Relaxed structures: P21/c Pb2O3(10-1) on Fd-3m ZnGa2O4(110)

1 cell of Pb2O3(10-1) on 1 of ZnGa2O4(110), with [010] along [1-10]; the film is strained by +4.0% and −2.0% in the plane and −0.3% along its normal. The learned potential PET-MAD placed the film on the substrate, for up to three pairs of terminations. DFT then relaxed up to 6 Å on each side of the interface, with the rest of the substrate held and the rest of the film rigid, and the same atoms of each slab alone.

The interface (28 Ga, 98 O, 28 Pb and 14 Zn atoms), relaxed in r2SCAN+rVV10:
168
Lattice="5.8848 0 0 0 8.3223 0 0 0 56" pbc="T T F"
O 2.953 4.869 6.683
O 2.944 1.288 7.063
Ga 2.947 3.179 7.106
Zn 2.944 6.181 8.077
O 1.551 2.928 8.433
O 4.336 2.924 8.438
O 1.428 7.407 8.387
O 4.459 7.407 8.388
Ga 1.605 0.915 8.465
Ga 4.281 0.913 8.468
Zn 0 3.943 8.69
O 0.002 0.962 9.572
Ga 0.002 7.223 9.645
O 2.943 1.165 9.837
Ga 2.942 3.124 9.918
O 2.942 5.07 9.948
O 0.001 5.299 9.96
Zn 0 2.032 11.283
O 1.576 3.222 11.319
O 4.307 3.221 11.319
Ga 1.485 5.237 11.301
Ga 4.399 5.237 11.3
O 1.31 7.183 11.284
O 4.574 7.184 11.286
Zn 2.942 8.228 11.359
O 2.942 5.106 12.629
O 0 5.296 12.629
Ga 2.942 3.121 12.764
Ga 0 7.282 12.764
O 0 0.945 12.898
O 2.942 1.135 12.898
Ga 1.471 1.04 14.235
Ga 4.414 1.04 14.235
O 1.605 3.026 14.235
O 4.279 3.026 14.235
Zn 0 4.161 14.235
Zn 2.942 6.242 14.235
O 1.337 7.377 14.235
O 4.548 7.377 14.235
O 0 0.945 15.572
O 2.942 1.135 15.572
Ga 2.942 3.121 15.706
Ga 0 7.282 15.706
O 2.942 5.106 15.84
O 0 5.296 15.84
Zn 2.942 0 17.177
Zn 0 2.081 17.177
O 1.605 3.216 17.177
O 4.279 3.216 17.177
Ga 1.471 5.202 17.177
Ga 4.414 5.202 17.177
O 1.337 7.187 17.177
O 4.548 7.187 17.177
O 2.942 5.106 18.514
O 0 5.296 18.514
Ga 2.942 3.121 18.648
Ga 0 7.282 18.648
O 0 0.945 18.783
O 2.942 1.135 18.783
Ga 1.471 1.04 20.12
Ga 4.414 1.04 20.12
O 1.605 3.026 20.12
O 4.279 3.026 20.12
Zn 0 4.161 20.12
Zn 2.942 6.242 20.12
O 1.337 7.377 20.12
O 4.548 7.377 20.12
O 0 0.945 21.456
O 2.942 1.135 21.456
Ga 2.942 3.121 21.591
Ga 0 7.282 21.591
O 2.942 5.106 21.725
O 0 5.296 21.725
O 1.591 3.216 23.03
O 4.286 3.216 23.035
Zn 5.882 2.071 23.059
Ga 1.467 5.206 23.059
Ga 4.417 5.206 23.067
O 1.329 7.182 23.062
O 4.561 7.184 23.075
Zn 2.942 8.311 23.062
Ga 2.93 3.071 24.442
O 2.937 5.088 24.366
O 0 5.282 24.445
Ga 0.013 7.289 24.573
O 0.007 0.992 24.689
O 2.938 1.142 24.652
Zn 2.913 6.4 25.838
O 4.279 3.04 25.933
Ga 1.451 1.023 26.049
Ga 4.434 1.056 25.998
O 1.635 3.049 25.954
O 1.317 7.422 25.97
O 4.55 7.426 25.972
Zn 0.009 4.15 26.058
O 2.968 0.976 27.245
Ga 2.987 3.586 27.167
O 5.843 1.161 27.431
O 3.201 5.365 27.444
Pb 5.614 7.016 28
O 0.007 4.375 28.061
O 2.556 3.072 28.869
Pb 0.311 2.652 29.173
Pb 3.107 0.973 29.334
Pb 2.391 5.543 29.565
O 3.898 7.429 29.666
O 1.129 0.842 30.014
O 4.503 2.054 30.539
O 1.185 3.546 31.116
O 4.017 4.96 31.378
O 1.004 6.64 31.859
Pb 3.17 3.167 32.182
Pb 0.194 0.863 32.328
Pb 3.142 7.137 32.414
Pb 0.128 4.856 32.513
O 2.47 1.311 32.872
O 5.095 3.027 33.255
O 2.044 4.392 33.656
O 4.985 5.824 34.243
O 2.152 7.186 34.642
O 5.315 0.5 34.883
Pb 3.099 0.966 35.34
Pb 3.076 5.356 35.363
Pb 0.195 7.053 35.731
Pb 0.174 3.117 35.761
O 3.842 3.59 36.218
O 1.119 5.226 36.452
O 4.166 6.595 36.849
O 1.223 8.018 37.441
O 4.059 1.061 37.842
O 0.898 2.697 38.078
Pb 3.115 3.167 38.534
Pb 3.136 7.553 38.56
Pb 0.132 0.929 38.928
Pb 0.155 5.319 38.954
O 2.372 5.784 39.413
O 5.095 7.421 39.647
O 2.044 0.463 40.047
O 4.985 1.895 40.635
O 2.152 3.257 41.034
O 5.315 4.893 41.274
Pb 3.099 5.359 41.731
Pb 3.076 1.427 41.755
Pb 0.195 3.124 42.123
Pb 0.174 7.51 42.153
O 3.842 7.983 42.609
O 1.119 1.297 42.843
O 4.166 2.666 43.24
O 1.223 4.089 43.833
O 4.059 5.454 44.233
O 0.87 7.144 44.404
Pb 3.116 7.551 44.921
Pb 3.151 3.654 44.995
Pb 0.137 5.38 45.264
Pb 0.239 1.416 45.377
O 2.429 1.933 45.962
O 5.175 3.552 46.086
O 2.022 5.015 46.355
O 4.782 6.39 46.796
O 1.864 7.785 47.349
O 5.238 1.149 47.717
Pb 2.875 5.906 48.187
Pb 2.989 1.337 48.269
Pb 5.803 7.495 48.306
Pb 5.785 3.642 48.409
O 3.687 4.081 48.769
O 0.897 5.779 49.089
O 3.906 7.468 49.276

The strained slab of P21/c Pb2O3(10-1) alone (42 O and 28 Pb atoms), relaxed in r2SCAN+rVV10:
70
Lattice="5.8848 0 0 0 8.3223 0 0 0 34.56" pbc="T T F"
O 5.221 0.99 6.767
O 2.359 2.652 6.935
O 5.431 4.346 7.272
Pb 3.342 4.789 7.62
Pb 3.325 0.952 7.741
Pb 0.245 7.14 7.749
Pb 0.379 2.54 7.852
O 3.913 7.313 8.326
O 1.373 0.665 8.691
O 4.324 2.078 9.237
O 1.23 3.45 9.672
O 3.953 4.903 9.943
O 0.834 6.515 10.066
Pb 3.012 7.035 10.65
Pb 3.106 3.078 10.775
Pb 0.091 4.803 11.02
Pb 0.125 0.902 11.115
O 2.354 1.321 11.629
O 5.075 3.005 11.79
O 2.024 4.37 12.191
O 4.965 5.801 12.778
O 2.132 7.163 13.177
O 5.295 0.477 13.418
Pb 3.078 0.944 13.875
Pb 3.056 5.334 13.898
Pb 0.154 3.094 14.296
Pb 0.175 7.031 14.266
O 3.822 3.567 14.753
O 1.099 5.203 14.987
O 4.146 6.572 15.384
O 1.203 7.995 15.976
O 4.039 1.038 16.377
O 0.877 2.675 16.613
Pb 3.094 3.145 17.069
Pb 3.116 7.53 17.095
Pb 0.112 0.906 17.463
Pb 0.135 5.296 17.489
O 2.351 5.762 17.948
O 5.075 7.399 18.181
O 2.024 0.441 18.582
O 4.965 1.873 19.17
O 2.132 3.234 19.569
O 5.295 4.871 19.809
Pb 3.056 1.405 20.29
Pb 3.078 5.337 20.267
Pb 0.175 3.102 20.658
Pb 0.154 7.488 20.688
O 3.822 7.961 21.144
O 1.099 1.274 21.378
O 4.146 2.643 21.775
O 1.203 4.066 22.367
O 4.039 5.431 22.768
O 0.85 7.121 22.939
Pb 3.131 3.632 23.53
Pb 3.096 7.529 23.456
Pb 0.116 5.357 23.799
Pb 0.218 1.394 23.912
O 2.409 1.911 24.497
O 5.154 3.53 24.621
O 2.002 4.992 24.889
O 4.761 6.368 25.331
O 1.843 7.763 25.884
O 5.218 1.127 26.252
Pb 2.854 5.884 26.722
Pb 2.969 1.315 26.804
Pb 5.783 7.473 26.841
Pb 5.765 3.62 26.944
O 3.666 4.059 27.303
O 0.877 5.756 27.624
O 3.886 7.445 27.811
